Relaxed structures from a DFT study of trimethyl(pyrrolidino)silane adsorbed on bare RuO2(110)

They can include metastable forms and reference structures, such as a clean host or a free molecule. Learned potentials proposed many of the starting structures, and made any amorphous part.

A slab (C7H17NO72Ru36Si, net moment 4.1 μB), relaxed in rev-vdW-DF2 with the first 36 atoms held:
134
Lattice="11.316 0 0 -4.1882 10.5124 0 0 0 33.1848" pbc="T T F"
O 0 0 5.028
O 8.732 1.752 5.028
O 6.148 3.503 5.028
O 3.564 5.256 5.028
O 0.981 7.008 5.028
O -1.603 8.76 5.028
O 2.38 0.729 6.264
Ru 4.365 0.876 6.264
Ru 10.023 0.876 6.264
O 6.351 1.023 6.264
O -0.203 2.481 6.264
Ru 1.782 2.628 6.264
Ru 7.439 2.628 6.264
O 3.768 2.775 6.264
O 8.528 4.234 6.264
Ru -0.802 4.38 6.264
Ru 4.856 4.38 6.264
O 1.184 4.526 6.264
O 5.944 5.985 6.264
Ru 2.273 6.132 6.264
Ru 7.93 6.132 6.264
O -1.4 6.279 6.264
O 3.361 7.737 6.264
Ru -0.312 7.884 6.264
Ru 5.346 7.884 6.264
O 7.331 8.031 6.264
O 0.777 9.489 6.264
Ru -2.895 9.636 6.264
Ru 2.762 9.636 6.264
O 4.747 9.783 6.264
O 0 0 7.499
O 8.732 1.752 7.499
O 6.148 3.503 7.499
O 3.564 5.256 7.499
O 0.981 7.008 7.499
O -1.603 8.76 7.499
O 4.363 0.867 8.154
O 1.776 2.623 8.155
O -0.803 4.38 8.157
O 7.928 6.136 8.156
O 5.346 7.888 8.159
O 2.764 9.629 8.157
O 1.974 0.139 9.44
O 6.749 1.608 9.421
Ru 3.069 1.749 9.366
O -0.607 1.89 9.443
O 4.163 3.361 9.418
Ru 0.49 3.501 9.371
Ru 6.145 3.503 9.438
O 8.129 3.645 9.428
O 1.588 5.111 9.432
Ru 9.219 5.259 9.37
O 5.543 5.398 9.427
O -0.999 6.867 9.431
Ru 6.637 7.012 9.375
O 2.965 7.141 9.44
O 7.727 8.624 9.438
Ru 4.055 8.758 9.379
O 0.377 8.894 9.437
O 5.145 10.373 9.44
Ru 1.473 10.505 9.368
Ru 11.311 0 9.47
Ru 8.727 1.752 9.462
Ru 3.567 5.251 9.47
Ru 0.983 7.003 9.456
Ru -1.607 8.759 9.459
O 4.361 0.864 10.578
O 1.786 2.629 10.595
O -0.807 4.38 10.587
O 7.932 6.144 10.602
O 5.348 7.886 10.608
O 2.767 9.639 10.606
O 8.697 1.753 11.415
O 6.131 3.504 11.358
O 3.562 5.244 11.415
O 0.989 6.99 11.392
O -1.598 8.735 11.408
O 7.11 10.509 11.42
Ru 4.367 0.858 12.45
Ru 1.771 2.619 12.478
Ru -0.826 4.382 12.464
Ru 7.918 6.137 12.48
Ru 5.339 7.871 12.488
Ru 2.764 9.628 12.489
O 2.384 0.724 12.578
O 6.322 1 12.635
O -0.223 2.501 12.578
O 3.768 2.726 12.617
O 8.515 4.263 12.625
O 1.146 4.5 12.624
O 5.959 5.992 12.637
O -1.42 6.25 12.647
O 3.373 7.748 12.638
O 0.799 9.496 12.631
Ru -2.865 9.608 12.648
Ru 9.964 0.913 12.654
Ru 7.355 2.675 12.717
Ru 4.903 4.328 12.713
Ru 2.275 6.11 12.69
Ru -0.282 7.854 12.708
O 7.31 8.026 12.653
O 4.738 9.762 12.659
O 8.682 1.796 13.77
O 3.565 5.198 13.778
O -1.571 8.744 13.798
O 0.982 6.989 13.856
O 6.128 3.484 13.989
O 0.044 0.062 14.068
H 2.298 2.698 14.575
H 0.479 2.591 14.7
H 2.904 0.302 14.798
C 1.42 2.648 15.261
Si 0.146 0.123 15.677
C 2.921 0.735 15.806
H 2.019 4.677 15.766
H 3.715 1.492 15.886
H -2.664 8.601 15.866
H 9.077 0.368 16.02
N 1.587 1.367 16.095
H 9.815 1.944 16.198
C 1.475 3.839 16.224
H 6.976 8.327 16.396
C -3.497 9.034 16.442
C 9.95 0.882 16.45
H 0.456 4.181 16.464
H -1.092 10.438 16.524
H 3.248 3.237 17.346
H 9.923 0.753 17.542
C 1.573 1.856 17.533
C 2.155 3.264 17.471
H -3.207 9.138 17.5
H 0.53 1.894 17.872
H 2.127 1.142 18.155
H 1.933 3.833 18.383

A slab (C7H17NO72Ru36Si, net moment 7.3 μB), relaxed in vdW-DF2 with the first 36 atoms held:
134
Lattice="11.6063 0 0 -4.2956 10.7821 0 0 0 34.0362" pbc="T T F"
O 0 0 5.157
O 8.956 1.797 5.157
O 6.306 3.593 5.157
O 3.655 5.391 5.157
O 1.006 7.188 5.157
O -1.644 8.985 5.157
O 2.441 0.748 6.425
Ru 4.477 0.898 6.425
Ru 10.28 0.898 6.425
O 6.514 1.049 6.425
O -0.208 2.545 6.425
Ru 1.828 2.695 6.425
Ru 7.63 2.695 6.425
O 3.865 2.846 6.425
O 8.747 4.342 6.425
Ru -0.822 4.493 6.425
Ru 4.981 4.493 6.425
O 1.214 4.642 6.425
O 6.097 6.139 6.425
Ru 2.331 6.29 6.425
Ru 8.134 6.29 6.425
O -1.436 6.44 6.425
O 3.447 7.936 6.425
Ru -0.32 8.086 6.425
Ru 5.483 8.086 6.425
O 7.519 8.237 6.425
O 0.797 9.732 6.425
Ru -2.969 9.883 6.425
Ru 2.833 9.883 6.425
O 4.869 10.034 6.425
O 0 0 7.691
O 8.956 1.797 7.691
O 6.306 3.593 7.691
O 3.655 5.391 7.691
O 1.006 7.188 7.691
O -1.644 8.985 7.691
O 4.478 0.891 8.364
O 1.825 2.692 8.363
O -0.828 4.49 8.365
O 8.132 6.29 8.367
O 5.483 8.086 8.368
O 2.836 9.881 8.367
Ru 3.152 1.794 9.611
Ru 0.501 3.591 9.613
Ru 9.455 5.391 9.618
Ru 6.807 7.188 9.622
Ru 4.159 8.983 9.622
Ru 1.51 10.778 9.617
O 2.03 0.144 9.681
O 6.92 1.649 9.673
Ru 8.956 1.794 9.696
O -0.617 1.938 9.682
O 4.27 3.446 9.669
Ru 6.303 3.593 9.702
O 8.336 3.739 9.678
O 1.622 5.242 9.671
Ru 3.655 5.388 9.705
O 5.687 5.537 9.678
O -1.028 7.038 9.673
Ru 1.006 7.184 9.703
O 3.039 7.331 9.678
O 7.925 8.839 9.68
Ru -1.646 8.982 9.695
O 0.39 9.127 9.677
O 5.279 10.633 9.681
Ru 7.309 10.78 9.718
O 4.475 0.891 10.871
O 1.83 2.693 10.868
O -0.826 4.488 10.875
O 8.132 6.294 10.889
O 5.485 8.089 10.889
O 2.838 9.884 10.89
O 8.932 1.796 11.691
O 6.292 3.594 11.684
O 3.65 5.382 11.694
O 1.01 7.175 11.685
O -1.636 8.961 11.688
O 7.302 10.773 11.716
Ru 4.481 0.886 12.789
Ru 1.817 2.685 12.783
Ru -0.839 4.49 12.795
Ru 8.123 6.288 12.812
Ru 5.476 8.078 12.81
Ru 2.834 9.875 12.813
O 2.447 0.739 12.94
O -0.22 2.551 12.935
Ru 10.23 0.927 12.977
O 6.492 1.017 12.993
O 3.846 2.804 12.978
O 8.75 4.368 12.983
Ru 4.97 4.482 13.04
O 1.181 4.61 12.978
O 6.105 6.159 12.992
Ru 2.326 6.276 13.036
O -1.46 6.407 12.993
O 3.46 7.951 12.99
O 7.507 8.227 12.985
O 0.816 9.748 12.986
Ru -2.928 9.841 12.971
O 4.864 10.02 12.994
Ru 7.603 2.705 13.05
Ru -0.306 8.065 13.05
O 8.922 1.833 14.167
O 6.292 3.583 14.201
O 3.635 5.357 14.183
O 0.998 7.173 14.193
O -1.607 8.959 14.183
O 0.034 0.027 14.446
H 2.155 2.615 15.165
H 2.874 0.28 15.337
H 0.383 2.606 15.361
C 1.333 2.581 15.887
Si -4.264 10.749 16.06
H -2.868 8.7 16.249
H 9.228 0.116 16.382
C 2.833 0.614 16.369
N 1.458 1.221 16.644
H 3.606 1.361 16.555
H 9.906 1.704 16.622
H 2.127 4.501 16.561
H 7.042 8.39 16.63
C 10.071 0.646 16.834
C 7.866 9.097 16.773
C 1.473 3.713 16.934
H -1.319 10.539 17.022
H 0.494 4.153 17.136
H -3.533 9.148 17.846
H 10.037 0.477 17.914
C 1.378 1.618 18.128
H 3.107 2.945 18.179
C 2.018 3.013 18.203
H 0.326 1.67 18.407
H 1.867 0.85 18.725
H 1.736 3.53 19.121
